Relaxed surfaces of ReAlO4 (C2/m)

Miller indices refer to the conventional cell with roughly a = 9.1 Å, b = 5.7 Å, c = 4.5 Å, beta = 92.0°. A slab's termination, or an adsorbate's site, needn't be the most stable one. Unless it was free, the lattice is the bulk crystal's, which may come from another functional.

A (20-1) slab (8 Al, 32 O and 8 Re atoms), relaxed in r2SCAN:
48
Lattice="5.5474 0 0 -2.7737 6.307 0 0 0 27.586" pbc="T T F"
O 2.774 0.035 7.151
O 2.774 6.304 7.493
Re 1.551 0.004 8.648
Re 3.996 0.004 8.648
O 1.42 1.967 8.7
O 4.128 1.967 8.7
O -1.333 4.355 8.683
O 1.333 4.355 8.683
Al 2.774 3.211 8.885
Al 0 3.107 9.083
O 0 0.03 9.981
O 0 6.279 10.199
O 2.774 3.215 10.665
O 0 3.156 10.903
Al 0 0.076 11.877
O 1.431 1.267 12.07
O 4.116 1.267 12.07
O -1.431 5.084 12.096
O 1.431 5.084 12.096
Al 0 6.278 12.146
Re 1.565 3.176 12.207
Re 3.982 3.176 12.207
O 0 3.192 13.481
O 2.774 3.135 13.729
O 0 0.076 13.857
O 2.774 0.02 14.105
Re 1.208 0.035 15.379
Re 4.339 0.035 15.379
Al 0 3.241 15.44
O 1.343 1.944 15.516
O 4.205 1.944 15.516
O -1.431 4.435 15.49
O 1.431 4.435 15.49
Al 2.774 3.135 15.709
O 2.774 0.056 16.683
O 2.774 6.303 16.921
O 0 3.239 17.387
O 2.774 3.181 17.605
Al 2.774 0.104 18.503
Al 0 0 18.701
O 1.354 1.244 18.886
O 4.194 1.244 18.886
Re -1.222 3.208 18.938
Re 1.222 3.208 18.938
O -1.333 5.163 18.903
O 1.333 5.163 18.903
O 2.774 3.214 20.093
O 0 3.176 20.435

A (111) slab (8 Al, 32 O and 8 Re atoms), relaxed in r2SCAN:
48
Lattice="5.349 0 0 2.6615 6.6972 0 0 0 28.8085" pbc="T T F"
O 3.812 4.694 7.177
O 4.14 2.333 8.307
O 6.043 6.386 8.709
Re 3.842 4.153 8.78
Al 4.674 0.799 8.983
O 3.327 6.279 9.145
O 5.463 3.989 9.719
O 2.505 3.772 10.092
Re 4.968 5.899 10.125
Al 1.188 2.579 10.529
O 5.078 1.534 10.558
O 2.346 1.164 10.745
O 6.57 5.944 11.409
O 3.935 5.527 11.758
Al 2.386 4.546 11.928
Re 3.913 1.175 12.101
O 6.371 3.297 12.127
O 3.566 3.064 12.406
O 5.506 0.796 13.144
O 2.718 0.635 13.469
Re 5.142 2.686 13.522
Al 4.042 6.047 13.549
O 2.495 5.019 13.746
O 5.184 4.623 14.078
O 1.403 2.694 14.731
O 4.093 2.298 15.063
Al 2.546 1.27 15.259
Re 6.795 4.632 15.286
O 3.87 6.682 15.34
O 6.431 6.521 15.664
O 3.021 4.253 16.403
O 5.566 4.02 16.681
Re 2.674 6.142 16.708
Al 4.202 2.771 16.88
O 2.653 1.79 17.05
O 5.367 1.373 17.399
O 4.241 6.153 18.063
Al 5.4 4.738 18.279
O 6.859 5.783 18.25
Re 1.619 1.418 18.684
O 4.083 3.545 18.717
O 6.473 3.328 19.089
O 3.26 1.039 19.664
Al 7.263 6.518 19.825
Re 2.746 3.164 20.029
O 0.545 0.931 20.1
O 2.448 4.984 20.502
O 2.775 2.623 21.631

A (041) slab (16 Al, 64 O and 16 Re atoms), relaxed in r2SCAN:
96
Lattice="9.1473 0 0 4.0705 9.5962 0 0 0 25.8604" pbc="T T F"
O 0.683 0.562 7.188
O 10.624 3.856 7.322
O 7.787 3.96 7.373
O 3.665 1.668 7.976
Re 9.294 4.952 7.955
O 10.166 6.553 7.981
Al 2.338 2.738 8.35
Al 6.552 3.349 8.489
O 11.96 8.677 8.482
O 7.451 8.677 8.584
Re 9.228 0.198 8.728
O 5.134 4.345 8.67
O 7.734 6.051 9.112
Re 4.45 0.435 9.162
O 6.015 1.654 9.154
O 3.368 6.136 9.32
O 1.216 1.767 9.352
Al 11.066 7.295 9.43
Al 6.639 7.403 9.647
O 7.592 3.418 9.932
O 2.909 3.522 9.887
O 9.765 8.638 9.922
O 5.138 8.701 9.985
Re 8.895 4.853 10.158
Re 4.27 4.861 10.265
O 8.276 0.799 10.548
O 3.444 1.057 10.586
O 5.66 6.135 10.657
O 10.142 6.199 10.661
Al 6.925 2.068 10.882
Al 1.915 2.318 10.973
O 5.415 3.4 11.206
O 7.41 7.846 11.196
O 11.926 7.872 11.226
O 9.787 3.586 11.381
Re 8.692 9.251 11.451
O 3.184 5.37 11.846
Re 4.066 9.12 11.757
O 5.932 0.946 11.932
O 7.914 5.273 12.038
O 1.296 0.926 12.057
Al 6.587 6.536 12.263
Al 10.944 6.635 12.269
O 3.003 2.709 12.465
O 7.655 2.645 12.582
O 5.2 7.803 12.631
Re 4.367 4.014 12.685
O 9.581 7.932 12.695
O 3.636 0.061 13.165
O 8.018 0.19 13.23
Re 8.85 3.979 13.175
O 5.563 5.348 13.279
O 10.215 5.284 13.395
Al 2.273 1.358 13.592
Al 6.631 1.457 13.597
O 5.304 2.72 13.823
O 11.922 7.067 13.804
O 7.286 7.047 13.929
O 10.034 2.623 14.015
Re 4.075 8.469 14.103
Re 8.596 8.338 14.409
O 3.431 4.407 14.479
O 1.292 0.12 14.634
O 5.808 0.147 14.664
O 7.803 4.592 14.655
Al 11.302 5.675 14.887
Al 6.292 5.924 14.979
O 3.076 1.794 15.2
O 7.558 1.858 15.204
O 9.774 6.936 15.274
O 4.942 7.194 15.312
Re 8.948 3.132 15.596
Re 4.322 3.14 15.702
O 5.626 4.575 15.929
O 12.15 8.888 15.876
O 7.524 8.951 15.939
O 10.308 4.471 15.974
Al 6.579 0.59 16.213
Al 2.151 0.698 16.43
O 9.85 1.857 16.541
O 2.855 6.226 16.508
O 5.483 1.942 16.748
O 7.203 6.339 16.706
Re 8.768 7.558 16.699
Re 3.99 7.795 17.132
O 8.084 3.648 17.191
O 9.837 8.911 17.277
Al 6.666 4.644 17.372
O 5.328 8.912 17.378
Al 10.88 5.255 17.511
O 3.052 1.44 17.88
Re 3.924 3.041 17.906
O 9.553 6.324 17.884
O 5.431 4.033 18.487
O 2.594 4.137 18.539
O 3.387 7.431 18.672

A (110) slab (6 Al, 24 O and 6 Re atoms), relaxed in r2SCAN:
36
Lattice="4.6002 0 0 0.2501 5.3432 0 0 0 27.8372" pbc="T T F"
O 1.217 0.927 7.274
O 1.064 3.572 7.391
Al 2.268 4.793 8.02
Re 0.193 2.132 8.196
O 3.528 0.557 8.542
O 3.325 3.327 8.633
O 1.609 4.926 9.679
O 1.143 2.373 9.77
Re 4.57 0.8 10.219
Al 2.535 3.518 10.431
O 3.276 1.932 11.031
O 3.908 4.588 11.076
O 0.929 0.756 12.008
O 1.585 3.432 12.058
Al 2.353 1.839 12.667
Re 0.256 4.53 12.89
O 3.777 2.964 13.349
O 3.262 0.421 13.474
O 1.588 2.042 14.363
O 1.324 4.842 14.488
Re 0.244 3.277 14.947
Al 2.497 0.625 15.171
O 3.921 1.707 15.829
O 3.516 4.375 15.779
O 1.575 0.531 16.806
O 1.192 3.219 16.761
Al 2.565 4.289 17.406
Re 0.281 1.664 17.618
O 3.708 0.091 18.067
O 3.491 2.881 18.158
O 1.776 4.48 19.204
O 1.322 1.907 19.295
Re 0.057 0.331 19.641
Al 2.832 3.013 19.817
O 4.037 4.234 20.446
O 3.633 1.536 20.563

A (310) slab (8 Al, 32 O and 8 Re atoms), relaxed in r2SCAN:
48
Lattice="4.6002 0 0 0.2501 9.492 0 0 0 26.2145" pbc="T T F"
O 0.507 3.397 6.879
O 3.385 2.07 8.275
O 1.186 0.631 8.401
Re 0.11 3.702 8.49
O 0.993 5.326 8.575
Re 4.556 1.472 9.504
Al 2.233 9.082 9.506
O 3.282 4.414 9.554
O 3.931 9.094 9.653
O 1.233 2.942 9.832
Al 2.203 5.868 9.767
O 1.552 7.523 9.779
O 3.693 6.573 10.814
O 1.18 0.311 11.004
O 3.408 1.942 10.995
Al 2.534 3.58 11.192
Re 0.22 8.067 11.223
O 1.558 5.134 11.25
Al 2.42 1.057 12.331
O 3.896 4.214 12.339
Re 0.216 5.984 12.377
O 3.581 8.928 12.397
O 1.56 2.677 12.494
O 1.369 7.537 12.668
O 3.732 1.72 13.546
O 3.54 6.581 13.721
O 1.52 0.329 13.817
Re 0.285 3.273 13.837
O 1.204 5.044 13.875
Al 2.68 8.201 13.884
Re 0.28 1.191 14.992
O 3.542 4.124 14.964
Al 2.566 5.678 15.022
O 1.693 7.316 15.219
O 3.921 8.947 15.211
O 1.408 2.684 15.401
O 3.549 1.735 16.436
Al 2.898 3.389 16.447
O 3.867 6.315 16.382
O 1.17 0.164 16.561
Al 2.867 0.176 16.708
O 1.818 4.843 16.661
Re 0.544 7.786 16.711
O 4.108 3.931 17.64
Re 0.39 5.555 17.724
O 3.914 8.627 17.814
O 1.716 7.188 17.94
O 4.593 5.861 19.335

A (11-1) slab (8 Al, 32 O and 8 Re atoms), relaxed in r2SCAN:
48
Lattice="5.349 0 0 2.2573 6.5098 0 0 0 27.215" pbc="T T F"
O 2.299 0.917 7.164
O 4.909 1.392 7.491
Re 3.202 2.341 7.931
O 1.793 3.539 7.967
O 4.376 4.035 8.012
Al 4.274 5.867 8.053
O 5.85 5.879 8.856
Al 5.93 4.071 9.228
Re 4.584 0.983 9.298
O 3.072 6.247 9.274
O 2.87 1.944 9.738
O 5.689 2.377 9.954
O 1.888 4.192 10.616
O 4.653 4.533 10.747
O 4.577 0.295 11.242
Al 1.704 2.423 11.223
Re 3.067 5.554 11.219
O 1.849 0.598 11.641
O 3.284 2.554 12.215
O 5.921 2.857 12.646
Re 4.328 4.099 12.648
Al 3.415 0.743 12.665
O 2.718 5.125 13.082
O 5.503 5.478 13.25
O 4.764 0.819 13.965
O 2.2 1.172 14.133
Al 6.852 5.554 14.55
Re 5.94 2.198 14.567
O 4.347 3.44 14.569
O 1.634 3.743 15
O 3.069 5.699 15.574
Re 1.852 0.743 15.996
Al 3.215 3.874 15.992
O 5.69 6.002 15.973
O 5.615 1.764 16.468
O 3.031 2.105 16.599
O 4.579 3.92 17.261
O 2.049 4.353 17.477
O 1.846 0.05 17.941
Re 5.684 5.314 17.917
Al 4.338 2.226 17.987
O 4.417 0.418 18.359
Al 0.645 0.431 19.162
O 5.891 2.262 19.203
O 3.126 2.758 19.248
Re 1.717 3.957 19.284
O 5.358 4.905 19.724
O 2.62 5.38 20.051

A (40-1) slab (10 Al, 40 O and 10 Re atoms), relaxed in r2SCAN:
60
Lattice="5.5474 0 0 -2.7737 10.048 0 0 0 25.8135" pbc="T T F"
O 0 5.216 7.043
O 2.774 5.291 7.407
O -1.341 7.567 7.898
O 1.341 7.567 7.898
Re -1.2 5.813 8.42
Re 1.2 5.813 8.42
Al 2.774 8.121 8.718
O 1.352 4.048 9.278
O 4.196 4.048 9.278
O 0 9.574 9.398
O 2.774 9.6 9.606
O 2.774 6.559 9.744
Al 2.774 3.015 9.787
O 0 6.317 9.891
O 1.409 1.796 10.038
O 4.138 1.796 10.038
Al 0 3.004 10.028
Re 1.593 0.017 10.837
Re 3.954 0.017 10.837
O -1.338 8.227 11.402
O 1.338 8.227 11.402
O 2.774 3.515 11.499
O 0 3.59 11.739
Al 2.774 7.047 11.666
Al 0 7.034 11.921
O 0 0.507 12.027
O -1.423 5.87 12.145
O 1.423 5.87 12.145
O 2.774 0.559 12.3
Re 1.568 4.098 12.907
Re 3.979 4.098 12.907
O 2.774 7.636 13.513
O 1.423 2.325 13.668
O 4.124 2.325 13.668
O 0 7.688 13.786
Al 0 1.161 13.892
Al 2.774 1.148 14.147
O 0 4.605 14.075
O 2.774 4.68 14.314
O -1.436 10.016 14.412
O 1.436 10.016 14.412
Re -1.593 8.179 14.977
Re 1.593 8.179 14.977
Al 0 5.192 15.785
O -1.409 6.399 15.776
O 1.409 6.399 15.776
O 0 1.878 15.923
Al 2.774 5.18 16.027
O 2.774 1.636 16.069
O 0 8.643 16.208
O 2.774 8.669 16.415
O 1.352 4.147 16.535
O 4.196 4.147 16.535
Al 2.774 0.075 17.096
Re 1.2 2.383 17.394
Re 4.347 2.383 17.394
O 1.341 0.628 17.915
O 4.206 0.628 17.915
O 2.774 2.904 18.406
O 0 2.979 18.77

A (100) slab (6 Al, 24 O and 6 Re atoms), relaxed in r2SCAN:
36
Lattice="4.6002 0 0 0 5.5474 0 0 0 27.9446" pbc="T T F"
O 1.106 1.47 7.901
O 1.106 4.077 7.901
Al 1.91 0 8.283
O 3.37 2.774 8.368
O 3.59 0 8.507
Re 4.544 1.62 9.338
Re 4.544 3.927 9.338
O 1.135 0 10.036
O 1.117 2.774 10.376
O 3.323 1.414 10.818
O 3.323 4.134 10.818
Al 2.385 0 11.571
Al 2.481 2.774 11.809
O 1.515 1.341 12.531
O 1.515 4.207 12.531
O 3.701 0 12.954
O 3.862 2.774 13.142
Re 0.25 1.208 13.972
Re 0.25 4.339 13.972
O 1.238 2.774 14.803
O 1.399 0 14.99
O 3.586 1.341 15.414
O 3.586 4.207 15.414
Al 2.62 2.774 16.136
Al 2.715 0 16.373
O 1.777 1.414 17.127
O 1.777 4.134 17.127
O 3.983 2.774 17.569
O 3.965 0 17.909
Re 0.556 1.62 18.607
Re 0.556 3.927 18.607
O 1.51 0 19.438
O 1.73 2.774 19.577
Al 3.19 0 19.662
O 3.995 1.47 20.044
O 3.995 4.077 20.044

A (510) slab (12 Al, 48 O and 12 Re atoms), relaxed in r2SCAN:
72
Lattice="4.6002 0 0 0.2501 14.6011 0 0 0 26.6319" pbc="T T F"
O 0.478 4.02 6.942
O 1.131 0.983 7.893
O 3.353 2.462 8.079
Re 0.095 4.01 8.585
Al 2.174 14.308 8.741
O 1.362 12.78 8.827
O 0.986 5.586 8.977
O 3.858 14.387 8.968
Re 4.537 1.626 9.154
O 1.226 3.003 9.742
O 1.424 10.287 9.75
O 3.648 11.63 9.732
O 3.278 4.515 9.781
Al 2.185 5.887 10.263
Re 0.245 13.105 10.272
O 1.171 0.238 10.39
O 1.529 7.499 10.609
Al 2.222 9.07 10.641
O 3.414 1.831 10.72
O 3.916 9.046 10.772
Re 0.191 10.895 10.991
Al 2.529 3.389 11.223
O 3.674 6.385 11.449
O 1.538 4.891 11.578
O 1.393 12.31 11.604
O 3.59 13.721 11.617
Al 2.421 0.706 11.849
Re 0.205 7.768 12.132
O 1.404 9.521 12.242
O 1.555 2.261 12.323
O 3.882 3.799 12.486
O 3.608 11.13 12.521
Re 0.21 5.518 12.866
Al 2.705 12.715 12.936
O 3.732 1.138 13.19
O 1.777 14.315 13.188
O 1.368 6.988 13.442
O 3.574 8.412 13.444
Al 2.646 10.012 13.696
Re 0.291 2.608 13.766
O 1.218 4.326 14.146
O 1.743 11.597 14.111
O 3.545 5.865 14.308
O 3.947 13.206 14.39
Re 0.295 0.358 14.5
Al 2.679 7.42 14.783
O 1.76 9.006 15.015
O 3.957 10.417 15.028
O 3.562 3.235 15.054
O 1.426 1.741 15.183
Al 2.572 4.737 15.409
Re 0.56 11.832 15.641
O 1.686 6.295 15.912
O 1.435 13.681 15.86
O 3.572 0.627 16.023
Al 3.129 13.657 15.99
O 3.929 7.887 16.242
Al 2.916 2.238 16.369
Re 0.506 9.622 16.36
O 1.822 3.611 16.851
O 3.874 5.122 16.89
O 1.702 11.097 16.9
O 3.926 12.44 16.882
Re 0.564 6.5 17.478
O 4.114 2.54 17.655
O 1.492 8.34 17.664
O 3.989 9.947 17.805
Al 3.177 8.419 17.891
Re 0.405 4.115 18.047
O 1.747 5.664 18.553
O 3.97 7.143 18.739
O 4.622 4.105 19.69

A (51-1) slab (14 Al, 56 O and 14 Re atoms), relaxed in r2SCAN:
84
Lattice="7.2066 0 0 -3.578 9.7905 0 0 0 27.1411" pbc="T T F"
O 2.74 5.08 6.845
O 5.341 4.529 7.242
O -2.41 7.238 8.028
Re 3.397 4.274 8.162
O 0.074 6.342 8.311
O 4.246 2.562 8.617
Re -1.647 5.669 8.606
O -0.353 9.143 8.806
O 1.829 3.696 8.932
O 2.313 7.982 8.896
Al 3.785 0.953 9.202
Al -1.918 8.434 9.19
O 3.833 5.344 9.617
O -0.881 4.266 9.732
O 5.403 0.816 9.84
Re 0.713 7.509 9.812
O -2.937 9.582 9.977
Al 5.759 2.572 10.138
O -1.299 7.161 10.352
Al 0.862 4.097 10.451
O 2.798 1.333 10.59
O 1.347 5.902 10.607
Re 2.459 8.881 10.611
O 0.268 2.349 10.684
O 3.409 7.409 11.389
O 2.366 3.889 11.544
O 0.789 8.495 11.515
Re 1.18 0.912 11.617
O 4.845 2.878 11.648
Al 2.845 5.66 11.682
Al -2.109 7.251 12.144
O 6.593 0.269 12.215
O -0.076 4.394 12.241
Re 3.038 2.266 12.321
O 4.576 5.475 12.3
O -1.635 9.062 12.26
O 4.003 0.787 13.09
O -0.571 6.994 13.143
Re 5.485 4.029 13.224
O 1.393 1.859 13.291
O 1.966 5.99 13.289
Al -0.072 8.784 13.257
Al 5.676 0.612 13.884
O 3.638 3.407 13.852
Re 0.119 5.367 13.917
O 4.211 7.538 13.85
O 6.175 2.402 13.998
O 1.601 8.61 14.052
O 1.028 3.921 14.841
Re 2.566 7.131 14.82
O 0.033 0.335 14.881
O -1.527 5.003 14.9
O -0.989 9.127 14.926
Al 0.506 2.146 14.998
Al 2.759 3.737 15.459
O 0.759 6.518 15.493
Re -2.782 8.484 15.524
O 4.815 0.902 15.626
O 3.238 5.507 15.597
O 2.195 1.988 15.752
Re 3.145 0.515 16.53
O 4.257 3.495 16.534
O -1.871 7.048 16.457
O 2.806 8.064 16.551
Al 4.742 5.3 16.69
O -0.304 2.236 16.789
Al -0.155 6.824 17.003
O -2.243 9.605 17.164
Re 4.891 1.887 17.329
O 0.201 8.58 17.301
O -0.722 5.13 17.409
O 1.772 4.052 17.524
Al 1.819 8.444 17.939
Al 0.316 0.963 17.951
O 3.291 1.414 18.245
O 3.775 5.7 18.209
O 5.957 0.253 18.335
Re 0.044 3.728 18.535
O 1.358 6.834 18.524
O 5.53 3.054 18.831
Re 2.207 5.122 18.979
O 0.807 2.159 19.113
O 0.263 4.868 19.899
O 2.864 4.317 20.296

A (210) slab (12 Al, 48 O and 12 Re atoms), relaxed in r2SCAN:
72
Lattice="4.6002 0 0 0.5003 14.3708 0 0 0 27.1496" pbc="T T F"
O 0.534 2.797 6.805
O 1.011 4.983 8.153
Re 0.133 3.365 8.344
O 3.42 1.695 8.398
O 1.218 0.28 8.827
O 1.471 7.425 8.972
O 3.282 4.239 9.215
Al 2.247 5.794 9.183
Re 4.568 1.309 9.726
O 1.24 2.828 9.797
O 3.759 6.606 10.028
O 1.241 9.815 9.971
Al 2.495 13.794 10.103
Re 0.415 8.175 10.247
O 4.199 13.85 10.216
O 1.832 12.289 10.64
O 1.598 5.272 10.774
Al 2.535 3.686 10.98
Al 2.481 10.65 10.964
O 3.405 2.019 11.098
O 3.534 9.132 11.065
O 1.182 0.412 11.431
Re 4.806 6.241 11.689
O 1.364 7.882 11.81
O 3.982 11.541 11.833
O 3.906 4.484 11.962
Re 0.478 13.114 11.961
O 1.574 3.028 12.446
Al 2.421 1.392 12.588
O 1.851 10.28 12.587
O 3.512 7.039 12.839
Al 2.791 8.73 12.825
O 3.821 14.17 12.951
O 1.172 5.604 13.356
Re 0.473 11.291 13.502
O 1.602 12.881 13.506
O 3.749 2.251 13.644
Re 0.278 3.841 13.647
O 4.179 9.528 13.794
O 1.53 0.962 14.199
Al 2.559 6.402 14.324
O 1.839 8.092 14.31
O 3.5 4.851 14.563
Al 2.93 13.74 14.561
O 3.777 12.103 14.703
Re 0.272 2.018 15.188
O 1.444 10.648 15.187
O 1.368 3.591 15.317
O 3.986 7.25 15.34
Re 0.544 8.891 15.461
O 3.669 0.349 15.718
O 1.817 6 16.085
O 1.946 13.113 16.051
Al 2.869 4.482 16.185
Al 2.816 11.446 16.17
O 3.753 9.86 16.376
O 3.519 2.843 16.51
O 1.152 1.282 16.933
Re 0.336 6.957 16.903
Al 2.856 1.338 17.047
O 1.592 8.526 17.122
O 4.109 5.317 17.179
O 4.11 12.304 17.352
Re 0.782 13.823 17.424
O 2.068 10.893 17.934
Al 3.104 9.338 17.966
O 3.88 7.707 18.178
O 3.632 0.481 18.323
Re 0.618 11.767 18.806
O 1.931 13.437 18.752
O 4.339 10.148 18.997
O 4.817 12.335 20.344

A (31-1) slab (10 Al, 40 O and 10 Re atoms), relaxed in r2SCAN:
60
Lattice="6.89 0 0 0.6711 7.1753 0 0 0 26.2212" pbc="T T F"
O 1.848 4.841 6.677
O 2.854 1.903 7.077
O 4.331 4.141 7.258
Re 2.569 3.606 7.576
O 0.559 3.003 7.981
Al 5.773 3.673 8.133
O 4.737 6.761 8.153
O 5.315 2 8.534
Re 3.562 1.227 8.96
Al 7.004 1.522 9.015
O 1.7 0.681 9.241
O 2.943 3.257 9.404
O 5.814 4.679 9.59
O 7.046 7.085 9.687
Re 5.179 6.556 10.025
O 3.436 5.759 10.391
Al 1.759 6.556 10.421
O 6.96 2.394 10.586
O 3.994 1.069 10.852
O 1.255 4.857 10.904
Al 2.961 4.164 11.179
Re 6.437 4.084 11.442
O 4.623 3.485 11.669
O 5.837 5.938 11.88
O 1.122 0.259 11.991
O 2.337 2.683 12.105
Re 0.516 2.146 12.46
Al 3.989 2.014 12.628
O 5.707 1.331 12.859
O 2.949 5.066 12.902
O 6.916 3.824 13.319
O 3.487 0.384 13.362
Al 5.876 6.877 13.593
Re 2.459 6.744 13.761
O 0.638 6.207 14.116
O 1.181 1.456 14.23
O 4.028 2.952 14.342
O 5.242 5.405 14.552
Re 3.428 4.806 14.779
Al 6.904 4.726 15.042
O 1.72 4.033 15.317
O 5.2 0.646 15.369
O 2.905 6.497 15.635
Al 1.216 2.334 15.8
O 6.429 3.131 15.831
Re 4.686 2.334 16.196
O 2.819 1.805 16.534
O 4.051 4.211 16.631
O 6.922 5.633 16.817
O 0.603 1.034 16.98
Al 2.19 0.193 17.206
Re 5.632 0.488 17.261
O 4.55 6.89 17.687
O 5.128 2.13 18.068
Al 4.092 5.217 18.088
O 2.416 5.887 18.24
Re 7.296 5.284 18.645
O 5.534 4.749 18.964
O 7.011 6.988 19.144
O 1.127 4.049 19.544
